Relaxed structures: P-4m2 AlInAs2(001) [zincblende (100)] on Fd-3m Si(100)

4 cells of AlInAs2(001) on 5 of Si(100), with [010] along [01-3]; the film is strained by +3.7% and +3.7% in the plane and −4.2% along its normal. The learned potential PET-MAD placed the film on the substrate, for up to three pairs of terminations. DFT then relaxed up to 6 Å on each side of the interface, with the rest of the substrate held and the rest of the film rigid, and the same atoms of each slab alone.

The strained slab of P-4m2 AlInAs2(001) [zincblende (100)] alone (16 Al, 32 As and 16 In atoms), relaxed in r2SCAN+rVV10:
64
Lattice="3.8403 7.6806 0 -7.6806 3.8403 0 0 0 33.6" pbc="T T F"
In -0.718 4.376 6.68
In -2.638 10.136 6.681
As -1.828 2.155 6.9
As -5.367 4.677 6.9
As 0.393 6.597 6.899
As -3.748 7.915 6.901
Al 0.243 1.496 8.286
Al -3.597 3.415 8.286
Al 2.163 5.336 8.286
Al -1.677 7.256 8.286
As 1.197 3.419 9.608
As -2.631 5.332 9.608
As 3.13 7.253 9.608
As -0.724 9.179 9.608
In -0.716 4.376 11.146
In -4.557 6.296 11.146
In 1.204 8.216 11.146
In -2.637 10.136 11.146
As -1.677 2.456 12.682
As -5.517 4.376 12.682
As 0.243 6.296 12.682
As -3.597 8.216 12.682
Al 0.243 1.494 13.973
Al -3.597 3.414 13.973
Al 2.163 5.334 13.973
Al -1.677 7.254 13.973
As 1.203 3.414 15.262
As -2.637 5.335 15.262
As 3.123 7.255 15.262
As -0.717 9.175 15.262
In -0.716 4.376 16.8
In -4.557 6.296 16.8
In 1.204 8.216 16.8
In -2.637 10.136 16.8
As -1.677 2.456 18.336
As -5.517 4.376 18.336
As 0.243 6.296 18.336
As -3.597 8.216 18.336
Al 0.243 1.494 19.626
Al -3.597 3.414 19.626
Al 2.163 5.334 19.626
Al -1.677 7.254 19.626
As 1.203 3.414 20.916
As -2.637 5.335 20.916
As 3.123 7.255 20.916
As -0.717 9.175 20.916
In -0.716 4.376 22.453
In -4.557 6.296 22.453
In 1.204 8.216 22.453
In -2.637 10.136 22.453
As -1.679 2.443 23.991
As -5.507 4.387 23.992
As 0.254 6.307 23.992
As -3.599 8.204 23.991
Al 0.248 1.497 25.303
Al -3.591 3.413 25.304
Al 2.169 5.334 25.304
Al -1.672 7.258 25.303
As 0.909 3.566 26.679
As -2.339 5.19 26.676
As 3.421 7.11 26.676
As -1.011 9.326 26.679
In -4.559 6.289 26.832
In 1.201 8.209 26.832
